Relaxed crystal structures

BaNd2PtO5 (P4/mbm), relaxed in HSE06:
{"group": "P4/mbm", "cell": {"a": 6.768, "c": 5.922}, "sites": [["Ba", "2a", 0, 0, 0], ["Nd", "4h", 0.1738, 0.6738, 0.5], ["Pt", "2d", 0, 0.5, 0], ["O", "2b", 0, 0, 0.5], ["O", "8k", 0.3608, 0.8608, 0.2523]]}

Cd2PtO4 (Pbam), relaxed in HSE06:
{"group": "Pbam", "cell": {"a": 5.537, "b": 9.819, "c": 3.136}, "sites": [["Cd", "4h", 0.0578, 0.3217, 0.5], ["Pt", "2a", 0, 0, 0], ["O", "4h", 0.222, 0.0369, 0.5], ["O", "4g", 0.3625, 0.3112, 0]]}
